Relaxed structures from a DFT study of interstitial H in a stack of amorphous HfO2 and amorphous SiO2 between TiN(001) electrodes with 1.7 more O per nm²

They can include metastable forms and reference structures, such as a clean host or a free molecule. Learned potentials proposed many of the starting structures, and made any amorphous part.

A periodic cell (HHf35N65O122Si24Ti65), relaxed in r2SCAN:
312
Lattice="10.79 0 0 0 10.79 0 -0.2897 2.055 31.5144" pbc="T T T"
N 6.37 0.283 0.042
N 3.942 1.946 0.043
N 5.53 4.419 0.028
N 0.569 7.714 0.001
N 8.85 9.393 0.041
N 2.252 10.212 0.042
N 8.036 2.743 0.111
N 9.695 5.274 0.07
Ti 1.015 5.714 0.148
N 7.176 6.874 0.072
N 4.685 8.54 0.069
Ti 4.336 10.615 0.089
Ti 5.936 2.342 0.179
Ti 3.481 4.032 0.153
Ti 5.114 6.487 0.154
Ti 2.663 8.142 0.153
N 8.466 0.684 2.083
Ti 10.545 1.097 2.109
N 1.809 1.51 2.074
Ti 3.856 1.908 2.143
N 5.971 2.337 2.14
Ti 8.106 2.749 2.116
N 10.125 3.173 2.072
Ti 1.369 3.536 2.128
N 3.473 4.001 2.131
N 7.626 4.821 2.111
Ti 9.656 5.243 2.146
N 0.976 5.665 2.118
Ti 3.062 6.077 2.141
N 5.139 6.494 2.135
Ti 7.232 6.915 2.137
N 9.281 7.324 2.097
N 2.633 8.161 2.127
N 6.805 8.98 2.101
Ti 8.867 9.399 2.108
N 0.147 9.818 2.062
Ti 2.202 10.267 2.109
N 4.31 10.641 2.129
Ti 6.409 0.254 2.16
Ti 5.593 4.431 2.178
Ti 0.52 7.766 2.151
Ti 4.743 8.574 2.168
N 10.532 1.099 4.211
Ti 5.965 2.326 4.23
N 8.045 2.752 4.247
N 1.391 3.583 4.23
Ti 3.459 3.999 4.233
N 5.551 4.415 4.249
N 9.694 5.248 4.236
Ti 0.99 5.674 4.214
Ti 5.125 6.494 4.228
N 0.566 7.745 4.235
Ti 2.634 8.158 4.241
Ti 6.816 8.992 4.237
N 8.873 9.399 4.221
Ti 0.149 9.815 4.237
Ti 8.45 0.688 4.287
Ti 1.825 1.508 4.277
N 3.882 1.926 4.263
Ti 10.112 3.171 4.264
Ti 7.632 4.819 4.277
N 3.058 6.08 4.258
N 7.215 6.902 4.252
Ti 9.288 7.317 4.268
N 4.73 8.568 4.253
N 2.225 10.236 4.256
Ti 4.307 10.649 4.253
N 6.388 11.05 4.251
N 5.96 2.333 6.349
Ti 1.364 3.588 6.345
N 3.459 4.007 6.331
Ti 5.551 4.421 6.321
Ti 9.689 5.249 6.319
N 5.141 6.492 6.333
Ti 0.571 7.75 6.326
N 2.653 8.16 6.349
Ti 4.743 8.563 6.336
Ti 8.888 9.392 6.333
Ti 6.389 11.033 6.346
N 8.456 0.678 6.372
Ti 10.535 1.088 6.354
N 1.804 1.515 6.376
Ti 3.878 1.937 6.418
Ti 8.028 2.76 6.394
N 10.099 3.168 6.386
N 7.622 4.825 6.371
N 0.978 5.67 6.352
Ti 3.078 6.084 6.399
Ti 7.199 6.899 6.392
N 9.29 7.319 6.379
N 6.813 8.981 6.396
N 0.156 9.815 6.371
Ti 2.222 10.23 6.411
N 4.308 10.639 6.374
Ti 8.431 0.641 8.438
Ti 1.751 1.564 8.437
Ti 5.935 2.343 8.428
Ti 10.109 3.222 8.441
Ti 3.445 4.024 8.376
N 5.526 4.418 8.373
N 9.699 5.235 8.412
Ti 0.924 5.692 8.439
Ti 5.163 6.505 8.403
N 0.577 7.747 8.436
Ti 2.66 8.156 8.422
N 4.769 8.578 8.409
N 8.895 9.387 8.413
Ti 4.37 10.575 8.387
N 10.531 1.099 8.536
N 3.856 1.919 8.54
N 1.352 3.62 8.453
Ti 7.61 4.78 8.45
N 3.069 6.082 8.533
N 7.228 6.898 8.545
Ti 9.343 7.311 8.464
Ti 6.842 9.037 8.544
Ti 0.128 9.757 8.461
N 6.375 11.042 8.471
N 8.021 2.741 8.608
N 2.266 10.228 8.705
O 2.901 8.072 10.445
O 5.837 2.475 10.475
O 7.582 4.764 10.499
O 5.192 6.452 10.534
O 9.236 7.11 10.535
O 0.195 9.897 10.479
O 8.521 11.472 10.489
O 1.669 1.905 10.596
O 3.129 4.02 10.569
O 1.014 5.806 10.568
O 7.147 8.901 10.604
Hf 3.857 2.095 10.688
O 10.089 3.039 10.683
Hf 3.262 6.11 10.687
Hf 7.183 6.787 10.728
Hf 7.777 2.762 10.92
Hf 2.158 9.795 11.039
Hf 10.593 0.998 11.098
O 3.965 10.838 11.216
Hf 1.028 3.937 11.39
Hf 10.483 7.063 12.031
Hf 7.908 10.138 12.031
O 1.381 8.181 12.393
O 6.819 1.135 12.475
O 1.315 11.092 12.503
O 10.491 5.04 12.626
O 2.634 5.509 12.627
O 9.436 1.094 12.728
O 3.874 2.15 12.742
O 9.372 8.808 12.742
O 7.973 3.472 12.844
O 7.155 6.663 12.84
O 6.108 9.508 12.935
O 5.094 4.476 13.151
Hf 4.926 11.188 13.195
O 1.402 3.143 13.436
Hf 6.848 4.84 13.81
Hf 2.311 7.17 13.845
O 4.163 7.715 13.851
Hf 3.389 3.914 13.964
Hf 8.048 1.754 14.094
O 10.493 6.978 14.186
Hf 6.128 7.914 14.18
Hf 1.829 1.061 14.303
O 3.348 10.382 14.273
O 8.217 10.405 14.404
Hf 10.639 4.742 14.617
Hf 9.815 8.987 14.754
O 5.949 11.64 14.94
O 1.793 5.488 15.039
O 0.202 10.73 15.004
O 3.51 2.097 15.093
O 9.672 2.946 15.052
O 6.77 3.242 15.175
O 6.064 6.166 15.224
O 1.731 8.386 15.39
O 8.553 5.201 15.479
O 8.001 8.122 15.47
O 4.206 4.266 15.818
O 5.524 9.093 15.782
Hf 3.533 9.219 16.093
O 8.19 1.463 16.234
O 1.265 2.027 16.221
Hf 5.109 2.3 16.265
Hf 7.13 10.328 16.266
O 3.479 7.053 16.519
Hf 10.247 1.125 16.558
O -0.055 5.331 16.748
O 10.317 7.91 16.697
Hf 8.213 3.516 16.763
Hf 1.4 6.821 16.815
Hf 5.004 5.741 16.865
Hf 8.628 6.726 16.902
O 9.177 10.114 16.944
O 3.124 10.88 16.96
O 6.225 3.915 17.518
O 6.085 11.61 17.532
O 9.87 2.788 17.732
O 6.724 6.787 17.701
Hf 2.236 1.59 17.982
O 4.092 2.561 18.109
O 0.501 11.077 18.12
O 1.471 8.467 18.192
O 6.985 9.36 18.16
O 8.665 4.981 18.263
Hf 10.305 9.229 18.404
O 4.137 9 18.531
Hf 0.062 4.309 18.595
O 1.606 5.793 18.623
O 4.47 6.235 18.763
O 9.135 7.472 18.986
O 1.488 3.12 19.073
Hf 5.74 7.954 19.065
O 7.529 2.138 19.199
Hf 5.811 3.089 19.316
Hf 7.027 11.007 19.342
Hf 2.523 9.189 19.718
O 8.999 10.343 19.924
O 2.72 11.332 19.874
Hf 2.942 5.744 20.109
Hf 8.408 5.94 20.123
O 5.319 12.022 20.147
O 0.45 9.318 20.387
O 10.15 4.787 20.548
O 7.031 4.334 20.559
O 4.572 4.495 20.626
O 6.303 6.689 20.63
O 6.297 9.396 20.618
O 3.064 7.596 20.702
Si 3.912 11.713 20.899
Si 10.009 10.046 21.187
Si 5.875 5.247 21.282
O 1.716 5.143 21.568
O 4.129 10.264 21.637
O 3.729 2.148 21.935
O 10.556 11.343 21.942
Si 0.291 4.543 21.955
O 8.409 6.245 22.043
Si 5.676 9.826 22.045
O 0.397 2.976 22.303
O 9.294 9.078 22.276
O 6.52 11.136 22.517
O 5.743 5.2 22.874
Si 0.441 1.547 23.015
O 5.634 8.742 23.227
O 10.36 5.184 23.255
O 1.971 11.883 23.342
Si 3.357 1.892 23.523
O 6.565 2.8 23.507
Si 8.922 5.896 23.522
O 0.647 8.481 23.613
Si 9.819 8.658 23.767
Si 6.223 12.047 23.85
O 3.189 9.207 24.038
Si 6.404 4.317 24.082
O 4.62 11.861 24.135
O 7.867 4.963 24.341
O 9.13 7.301 24.287
O 10.496 12.215 24.447
O 3.178 3.19 24.46
Si 4.615 8.568 24.474
Si 1.759 8.893 24.723
O 4.333 7.008 24.792
O 9.541 9.819 24.847
O 7.091 11.485 25.048
O 5.401 4.264 25.356
O 1.241 10.216 25.473
Si -0.221 10.925 25.454
Si 3.852 3.918 25.766
O 1.961 7.663 25.762
O 5.143 9.195 25.87
Si 3.295 6.79 26.046
O 2.97 5.237 26.067
Si 7.161 11.574 26.674
O 10.248 11.36 26.942
O 7.875 2.2 26.974
O 7.872 10.201 27.149
O 3.763 3.123 27.155
O 5.628 11.723 27.189
O 4.008 7.371 27.39
Si 4.919 8.725 27.436
O 8.204 4.801 27.598
O 8.663 7.491 27.606
O 1.7 12.445 27.637
O 10.176 3.01 27.871
Si 8.568 3.259 27.994
Si 0.123 12.359 28.038
Si 7.907 8.877 28.113
O 6.318 8.471 28.158
O 4.162 9.892 28.289
Si 2.832 2.551 28.372
Si 8.525 6.12 28.527
Si 5.001 11.273 28.614
O 3.931 12.391 29.207
O 2.096 3.518 29.407
O 9.795 5.648 29.441
O 8.091 2.913 29.493
O 8.67 9.277 29.473
O -0.083 11.812 29.515
O 7.33 6.498 29.557
O 6.236 11.053 29.586
H 10.263 3.121 30.377
Ti 8.035 2.76 31.328
Ti 1.72 3.584 31.315
Ti 9.892 5.392 31.288
Ti 8.934 9.331 31.292
N 10.273 3.202 31.402
Ti 7.267 6.84 31.368
Ti 6.502 11.035 31.448
Ti -0.13 11.73 31.379
N 1.138 5.658 31.504
N 2.775 8.135 31.502

A periodic cell (HHf35N65O122Si24Ti65), relaxed in r2SCAN:
312
Lattice="10.79 0 0 0 10.79 0 -0.2897 2.055 31.5144" pbc="T T T"
N 5.532 4.404 0.031
N 8.844 9.423 0.042
N 2.247 10.229 0.036
N 6.371 0.294 0.051
N 3.933 1.941 0.056
N 8.045 2.735 0.107
N 9.678 5.266 0.075
Ti 1.01 5.587 0.137
N 7.175 6.869 0.056
Ti 2.724 8.134 0.147
N 4.687 8.55 0.053
Ti 4.302 10.637 0.083
Ti 5.955 2.328 0.175
Ti 3.495 4.014 0.151
Ti 5.139 6.473 0.154
N 8.464 0.684 2.109
Ti 10.533 1.1 2.123
N 1.806 1.513 2.091
Ti 3.863 1.902 2.144
N 5.971 2.334 2.141
Ti 8.087 2.743 2.133
N 10.12 3.169 2.084
Ti 1.374 3.541 2.135
N 3.474 3.996 2.13
N 7.624 4.819 2.113
Ti 9.66 5.234 2.121
N 0.969 5.657 2.1
Ti 3.047 6.07 2.125
N 5.137 6.492 2.129
Ti 7.239 6.913 2.14
N 9.277 7.329 2.074
Ti 0.516 7.764 2.123
N 2.63 8.159 2.111
N 6.799 8.982 2.101
Ti 8.868 9.412 2.098
N 0.146 9.825 2.053
Ti 2.201 10.272 2.108
N 4.305 10.643 2.128
Ti 6.408 0.266 2.16
Ti 5.592 4.411 2.175
Ti 4.727 8.589 2.161
N 10.529 1.102 4.243
Ti 5.966 2.329 4.229
N 1.389 3.58 4.235
Ti 3.457 4.003 4.233
N 5.551 4.413 4.247
N 9.692 5.247 4.227
Ti 0.983 5.664 4.195
N 3.054 6.079 4.246
Ti 5.128 6.496 4.221
N 7.213 6.903 4.249
Ti 9.278 7.324 4.248
N 0.563 7.747 4.199
Ti 2.64 8.153 4.216
N 4.729 8.569 4.248
Ti 6.808 8.987 4.229
N 8.87 9.399 4.216
Ti 0.152 9.829 4.227
Ti 8.455 0.681 4.3
Ti 1.816 1.513 4.292
N 3.879 1.926 4.263
N 8.041 2.751 4.255
Ti 10.11 3.161 4.265
Ti 7.632 4.825 4.277
N 2.223 10.236 4.253
Ti 4.297 10.645 4.255
N 6.385 11.051 4.251
Ti 1.362 3.595 6.345
N 3.456 4.009 6.329
Ti 5.547 4.421 6.319
Ti 9.689 5.257 6.318
N 0.975 5.672 6.343
N 5.138 6.493 6.327
Ti 0.569 7.749 6.308
N 2.649 8.158 6.338
Ti 4.739 8.563 6.33
Ti 8.889 9.386 6.331
Ti 6.387 11.034 6.345
N 8.455 0.677 6.379
Ti 10.532 1.087 6.362
N 1.801 1.516 6.381
Ti 3.877 1.938 6.416
N 5.957 2.333 6.35
Ti 8.024 2.762 6.396
N 10.097 3.169 6.388
N 7.619 4.828 6.368
Ti 3.071 6.086 6.391
Ti 7.199 6.899 6.384
N 9.288 7.32 6.367
N 6.81 8.981 6.391
N 0.155 9.816 6.367
Ti 2.219 10.223 6.408
N 4.305 10.639 6.373
Ti 8.43 0.64 8.438
Ti 1.749 1.564 8.438
Ti 5.933 2.345 8.428
Ti 10.108 3.225 8.443
Ti 3.443 4.026 8.373
N 5.522 4.418 8.371
Ti 7.61 4.78 8.446
N 9.698 5.237 8.411
Ti 0.921 5.691 8.434
Ti 5.161 6.507 8.396
N 0.575 7.747 8.418
Ti 2.66 8.157 8.416
N 4.766 8.578 8.403
N 8.893 9.386 8.411
Ti 4.368 10.573 8.383
N 10.529 1.098 8.546
N 3.855 1.918 8.54
N 1.35 3.623 8.452
N 3.066 6.084 8.526
N 7.227 6.898 8.538
Ti 9.338 7.312 8.458
Ti 6.84 9.037 8.54
Ti 0.127 9.756 8.46
N 6.372 11.042 8.47
N 8.017 2.743 8.608
N 2.264 10.227 8.704
O 2.897 8.072 10.439
O 5.835 2.476 10.475
O 7.579 4.767 10.497
O 5.191 6.456 10.528
O 9.236 7.112 10.53
O 0.194 9.893 10.477
O 8.517 11.472 10.489
O 1.667 1.908 10.595
O 3.128 4.021 10.565
O 1.013 5.808 10.563
O 7.145 8.901 10.6
Hf 3.855 2.096 10.686
O 10.087 3.041 10.683
Hf 3.261 6.111 10.681
Hf 7.182 6.788 10.726
Hf 7.776 2.765 10.918
Hf 2.158 9.796 11.037
Hf 10.591 0.997 11.092
O 3.964 10.839 11.215
Hf 1.027 3.938 11.386
Hf 10.483 7.066 12.026
Hf 7.905 10.138 12.03
O 1.381 8.183 12.389
O 6.818 1.136 12.476
O 1.312 11.093 12.499
O 10.492 5.044 12.621
O 2.638 5.514 12.623
O 9.435 1.092 12.725
O 3.874 2.152 12.741
O 9.37 8.809 12.739
O 7.973 3.474 12.841
O 7.154 6.666 12.837
O 6.105 9.509 12.932
O 5.094 4.478 13.148
Hf 4.926 11.193 13.195
O 1.403 3.146 13.433
Hf 6.848 4.842 13.808
Hf 2.31 7.172 13.843
O 4.16 7.726 13.865
Hf 3.39 3.916 13.964
Hf 8.051 1.756 14.09
O 10.496 6.98 14.181
Hf 6.132 7.918 14.183
Hf 1.828 1.064 14.3
O 3.345 10.384 14.267
O 8.215 10.404 14.403
Hf 10.64 4.748 14.614
Hf 9.813 8.988 14.752
O 5.947 11.641 14.941
O 9.676 2.953 15.047
O 1.796 5.489 15.036
O 0.2 10.73 15.002
O 3.511 2.099 15.091
O 6.772 3.244 15.171
O 6.061 6.167 15.22
O 1.732 8.386 15.389
O 8.554 5.205 15.476
O 8.004 8.12 15.469
O 4.209 4.267 15.817
O 5.53 9.097 15.784
Hf 3.537 9.218 16.078
O 8.194 1.466 16.227
O 1.269 2.02 16.221
Hf 5.11 2.303 16.266
Hf 7.131 10.334 16.271
O 3.483 7.057 16.524
Hf 10.25 1.124 16.56
O -0.053 5.336 16.747
O 10.32 7.915 16.696
Hf 8.218 3.521 16.754
Hf 1.404 6.825 16.818
Hf 5.007 5.742 16.867
Hf 8.632 6.729 16.905
O 9.175 10.117 16.951
O 3.132 10.873 16.959
O 6.23 3.909 17.518
O 6.095 11.619 17.536
O 9.871 2.789 17.727
O 6.724 6.788 17.696
Hf 2.243 1.582 17.982
O 4.094 2.558 18.108
O 0.503 11.073 18.121
O 1.471 8.461 18.2
O 6.984 9.361 18.163
O 8.668 4.981 18.261
Hf 10.307 9.23 18.41
Hf 0.066 4.308 18.593
O 1.613 5.785 18.621
O 4.141 8.996 18.551
O 4.474 6.232 18.767
O 9.134 7.472 18.985
O 1.486 3.111 19.069
Hf 5.746 7.952 19.069
O 7.537 2.13 19.216
Hf 5.82 3.082 19.317
Hf 7.032 11.003 19.352
Hf 2.525 9.178 19.729
O 9.003 10.338 19.935
O 2.72 11.325 19.875
Hf 2.947 5.732 20.109
Hf 8.413 5.938 20.125
O 5.318 12.015 20.146
O 0.451 9.311 20.393
O 10.157 4.791 20.546
O 7.039 4.331 20.56
O 4.582 4.487 20.627
O 6.309 6.685 20.63
O 6.302 9.391 20.625
O 3.055 7.58 20.712
Si 3.912 11.707 20.899
Si 10.013 10.037 21.198
Si 5.882 5.242 21.283
O 1.729 5.107 21.566
O 4.128 10.257 21.638
O 3.728 2.144 21.932
Si 0.293 4.537 21.955
O 8.415 6.244 22.045
Si 5.676 9.822 22.049
O 10.569 11.326 21.96
O 0.355 2.97 22.309
O 9.3 9.071 22.288
O 6.514 11.138 22.518
O 5.752 5.199 22.875
Si 0.433 1.547 23.029
O 5.639 8.743 23.234
O 10.377 5.202 23.252
O 1.968 11.907 23.359
Si 3.36 1.905 23.522
O 6.568 2.799 23.509
Si 8.932 5.896 23.522
O 0.653 8.473 23.629
Si 9.825 8.653 23.779
Si 6.221 12.047 23.852
O 3.197 9.208 24.049
Si 6.414 4.317 24.083
O 4.618 11.87 24.139
O 7.881 4.955 24.337
O 9.129 7.298 24.297
O 3.193 3.216 24.445
Si 4.625 8.571 24.485
O 10.489 12.211 24.462
Si 1.766 8.892 24.734
O 4.344 7.012 24.808
O 9.548 9.813 24.861
O 7.091 11.479 25.046
O 5.415 4.271 25.361
O 1.248 10.219 25.478
Si -0.217 10.921 25.468
Si 3.863 3.926 25.763
O 1.972 7.668 25.78
O 5.155 9.2 25.88
O 2.986 5.243 26.087
Si 3.308 6.797 26.063
Si 7.17 11.582 26.671
O 7.891 2.207 26.955
O 10.26 11.345 26.961
O 3.766 3.11 27.139
O 7.875 10.207 27.152
O 5.638 11.737 27.19
O 4.019 7.382 27.406
Si 4.932 8.735 27.447
O 8.228 4.808 27.585
O 8.68 7.501 27.627
O 1.704 12.439 27.658
O 10.185 2.998 27.871
Si 8.584 3.264 27.983
Si 7.919 8.888 28.123
Si 0.126 12.353 28.058
O 6.329 8.48 28.173
O 4.172 9.906 28.294
Si 2.838 2.558 28.366
Si 8.541 6.117 28.533
Si 5.011 11.29 28.615
O 3.939 12.408 29.21
O 2.111 3.546 29.391
O 8.059 2.916 29.466
O 9.793 5.632 29.457
O 8.682 9.3 29.481
O -0.07 11.762 29.524
O 7.329 6.484 29.552
O 6.245 11.068 29.585
H 0.188 9.927 30.374
Ti 8.108 2.761 31.284
Ti 1.634 3.615 31.261
Ti 9.858 5.234 31.291
Ti 8.829 9.322 31.324
Ti 7.294 6.815 31.361
N 0.308 9.726 31.377
Ti -0.153 12.021 31.393
N 10.261 3.179 31.479
N 1.14 5.635 31.492
N 2.777 8.12 31.495
Ti 6.468 11.077 31.453

A periodic cell (HHf35N65O122Si24Ti65), relaxed in r2SCAN:
312
Lattice="10.79 0 0 0 10.79 0 -0.2897 2.055 31.5144" pbc="T T T"
N 10.562 1.129 -0.002
N 1.421 3.576 -0.003
N 5.532 4.414 0.025
N 3.072 6.08 0.009
N 0.561 7.734 0.027
N 8.86 9.408 0.039
N 2.24 10.223 0.04
N 6.381 0.287 0.051
N 3.927 1.938 0.053
N 8.05 2.734 0.11
Ti 3.483 4.011 0.143
N 9.697 5.271 0.061
N 7.186 6.874 0.072
Ti 2.646 8.139 0.143
N 4.685 8.545 0.063
Ti 4.306 10.625 0.083
Ti 5.957 2.327 0.17
Ti 5.12 6.488 0.155
Ti 6.413 0.259 2.148
N 8.474 0.684 2.104
Ti 10.548 1.103 2.084
N 1.808 1.514 2.09
Ti 3.85 1.899 2.135
N 5.974 2.336 2.131
Ti 8.106 2.75 2.119
N 10.125 3.175 2.086
Ti 1.368 3.569 2.123
N 3.471 3.998 2.121
N 7.634 4.823 2.107
Ti 9.702 5.247 2.108
N 0.976 5.659 2.13
Ti 3.011 6.07 2.134
N 5.136 6.492 2.123
Ti 7.256 6.915 2.123
N 9.284 7.324 2.09
Ti 0.524 7.735 2.132
N 2.631 8.159 2.12
N 6.809 8.979 2.095
Ti 8.879 9.406 2.109
N 0.151 9.819 2.079
Ti 2.199 10.259 2.117
N 4.306 10.641 2.122
Ti 5.585 4.419 2.165
Ti 4.739 8.583 2.156
N 10.535 1.1 4.236
Ti 5.97 2.332 4.221
N 8.046 2.752 4.249
N 1.393 3.583 4.233
Ti 3.462 4.001 4.218
N 5.555 4.415 4.245
N 9.697 5.246 4.229
Ti 5.133 6.492 4.221
N 7.218 6.903 4.244
N 0.568 7.743 4.229
Ti 2.638 8.152 4.225
N 4.732 8.568 4.248
Ti 6.815 8.985 4.231
N 8.875 9.398 4.221
Ti 4.301 10.648 4.243
N 6.391 11.05 4.247
Ti 8.464 0.685 4.292
Ti 1.815 1.508 4.298
N 3.882 1.925 4.259
Ti 10.111 3.165 4.277
Ti 7.635 4.825 4.271
Ti 0.984 5.67 4.254
N 3.056 6.079 4.255
Ti 9.287 7.318 4.266
Ti 0.156 9.824 4.258
N 2.227 10.236 4.26
N 5.961 2.333 6.348
Ti 1.367 3.592 6.348
N 3.461 4.007 6.331
Ti 5.55 4.42 6.317
Ti 9.69 5.248 6.323
N 5.142 6.492 6.33
Ti 0.569 7.748 6.327
N 2.655 8.158 6.347
Ti 4.746 8.563 6.331
Ti 8.885 9.391 6.331
Ti 6.39 11.032 6.345
N 8.458 0.678 6.379
Ti 10.533 1.089 6.368
N 1.805 1.515 6.385
Ti 3.881 1.941 6.417
Ti 8.026 2.76 6.393
N 10.1 3.168 6.396
N 7.621 4.826 6.367
N 0.98 5.671 6.369
Ti 3.079 6.083 6.4
Ti 7.204 6.9 6.393
N 9.292 7.318 6.381
N 6.813 8.98 6.391
N 0.159 9.816 6.381
Ti 2.23 10.225 6.412
N 4.309 10.639 6.372
Ti 8.431 0.641 8.443
Ti 1.754 1.563 8.441
Ti 5.936 2.345 8.429
Ti 10.109 3.218 8.449
Ti 3.449 4.026 8.383
N 5.525 4.417 8.369
N 9.698 5.235 8.414
Ti 0.922 5.692 8.436
Ti 5.167 6.502 8.402
N 0.579 7.747 8.438
Ti 2.667 8.159 8.428
N 4.77 8.578 8.404
N 8.895 9.385 8.411
Ti 4.372 10.574 8.387
N 3.859 1.918 8.54
N 1.354 3.621 8.457
Ti 7.617 4.782 8.451
N 3.071 6.084 8.534
N 7.23 6.897 8.546
Ti 9.337 7.312 8.47
Ti 6.843 9.034 8.546
Ti 0.131 9.753 8.462
N 6.375 11.042 8.47
N 10.531 1.099 8.551
N 8.021 2.74 8.607
N 2.269 10.226 8.704
O 2.906 8.073 10.448
O 5.838 2.476 10.475
O 7.582 4.763 10.499
O 5.194 6.452 10.533
O 9.238 7.11 10.537
O 0.2 9.896 10.481
O 8.519 11.471 10.49
O 1.671 1.906 10.6
O 3.134 4.02 10.569
O 1.016 5.807 10.57
O 7.148 8.901 10.603
Hf 3.858 2.094 10.691
O 10.09 3.041 10.685
Hf 3.264 6.11 10.689
Hf 7.184 6.786 10.731
Hf 7.778 2.762 10.926
Hf 2.158 9.793 11.05
Hf 10.594 0.998 11.097
O 3.965 10.837 11.218
Hf 1.031 3.938 11.393
Hf 10.486 7.062 12.033
Hf 7.908 10.137 12.035
O 1.384 8.181 12.395
O 6.818 1.135 12.477
O 1.314 11.093 12.506
O 10.492 5.039 12.627
O 2.632 5.507 12.627
O 9.434 1.093 12.726
O 3.879 2.151 12.742
O 9.373 8.808 12.743
O 7.973 3.473 12.846
O 7.156 6.663 12.842
O 6.108 9.508 12.937
O 5.095 4.478 13.153
Hf 4.926 11.189 13.201
O 1.402 3.143 13.439
Hf 6.848 4.839 13.815
O 4.165 7.711 13.85
Hf 2.312 7.169 13.851
Hf 3.39 3.913 13.968
Hf 8.048 1.753 14.097
O 10.496 6.977 14.186
Hf 6.128 7.914 14.183
Hf 1.83 1.058 14.309
O 3.347 10.378 14.274
O 8.217 10.405 14.405
Hf 10.641 4.74 14.62
Hf 9.814 8.985 14.758
O 5.95 11.638 14.943
O 1.795 5.485 15.04
O 0.202 10.728 15.006
O 3.512 2.096 15.091
O 9.673 2.944 15.052
O 6.77 3.24 15.177
O 6.065 6.165 15.227
O 1.734 8.386 15.393
O 8.554 5.2 15.48
O 8.001 8.121 15.471
O 4.207 4.263 15.82
O 5.523 9.093 15.784
Hf 3.533 9.218 16.101
O 8.19 1.462 16.236
O 1.264 2.025 16.222
Hf 5.107 2.297 16.27
Hf 7.13 10.327 16.27
O 3.48 7.05 16.52
Hf 10.247 1.124 16.561
O -0.052 5.327 16.748
O 10.318 7.907 16.697
Hf 8.214 3.515 16.764
Hf 1.402 6.819 16.819
Hf 5.005 5.737 16.869
Hf 8.626 6.726 16.905
O 9.177 10.11 16.943
O 3.129 10.886 16.957
O 6.225 3.91 17.521
O 6.086 11.61 17.535
O 9.869 2.787 17.733
O 6.722 6.786 17.703
Hf 2.235 1.589 17.986
O 4.09 2.56 18.111
O 0.501 11.075 18.121
O 1.472 8.466 18.194
O 6.981 9.358 18.161
O 8.665 4.98 18.262
Hf 10.306 9.226 18.405
O 4.131 8.999 18.529
Hf 0.061 4.309 18.597
O 1.604 5.794 18.627
O 4.467 6.232 18.764
O 9.134 7.471 18.983
O 1.488 3.121 19.073
Hf 5.735 7.952 19.066
O 7.529 2.132 19.208
Hf 5.811 3.084 19.32
Hf 7.025 11.003 19.347
Hf 2.521 9.183 19.727
O 8.997 10.337 19.922
O 2.714 11.329 19.872
Hf 2.941 5.736 20.112
Hf 8.405 5.94 20.123
O 5.314 12.018 20.145
O 0.447 9.309 20.388
O 10.149 4.793 20.546
O 7.031 4.333 20.559
O 4.574 4.491 20.627
O 6.301 6.688 20.628
O 6.29 9.391 20.617
O 3.065 7.588 20.705
Si 3.906 11.71 20.898
Si 10.005 10.038 21.187
Si 5.875 5.246 21.283
O 1.717 5.126 21.569
O 4.119 10.258 21.631
O 3.724 2.146 21.932
O 10.557 11.333 21.94
Si 0.285 4.542 21.956
O 8.405 6.241 22.042
Si 5.666 9.821 22.043
O 0.362 2.973 22.298
O 9.282 9.073 22.273
O 6.509 11.134 22.51
O 5.742 5.203 22.873
Si 0.427 1.546 23.013
O 5.625 8.739 23.225
O 10.363 5.196 23.254
O 1.959 11.896 23.339
Si 3.351 1.893 23.52
O 6.547 2.798 23.5
Si 8.919 5.893 23.522
O 0.634 8.474 23.606
Si 9.807 8.653 23.765
Si 6.211 12.044 23.844
O 3.176 9.202 24.023
Si 6.4 4.315 24.08
O 4.609 11.852 24.128
O 7.869 4.95 24.334
O 9.113 7.3 24.288
O 10.479 12.212 24.442
O 3.181 3.192 24.457
Si 4.601 8.566 24.47
Si 1.748 8.889 24.714
O 4.321 7.006 24.791
O 9.53 9.816 24.843
O 7.082 11.483 25.039
O 5.4 4.27 25.356
Si -0.231 10.921 25.449
O 1.234 10.219 25.455
Si 3.85 3.924 25.763
O 1.949 7.662 25.753
O 5.123 9.2 25.865
Si 3.281 6.791 26.046
O 2.96 5.236 26.061
Si 7.154 11.575 26.665
O 10.245 11.353 26.939
O 7.866 2.201 26.963
O 7.862 10.197 27.133
O 3.767 3.131 27.155
O 5.621 11.725 27.184
O 4.001 7.369 27.386
Si 4.907 8.724 27.431
O 8.183 4.802 27.58
O 8.662 7.487 27.613
O 1.696 12.454 27.623
O 10.173 3.015 27.82
Si 8.572 3.264 27.974
Si 0.117 12.372 28.018
O 6.311 8.465 28.144
Si 7.899 8.875 28.1
O 4.161 9.893 28.291
Si 2.83 2.553 28.361
Si 8.517 6.11 28.522
Si 4.995 11.275 28.609
O 3.923 12.394 29.203
O 2.089 3.518 29.4
O 9.755 5.575 29.442
O 8.087 2.908 29.472
O 8.641 9.303 29.464
O -0.083 11.814 29.497
O 7.327 6.497 29.559
O 6.232 11.063 29.583
H 0.795 7.836 29.701
Ti 8.148 2.765 31.289
Ti 1.61 3.575 31.257
Ti 9.886 5.266 31.253
Ti 8.956 9.346 31.259
Ti -0.133 11.854 31.335
Ti 7.282 6.844 31.364
Ti 0.728 7.763 31.424
Ti 6.5 11.058 31.44
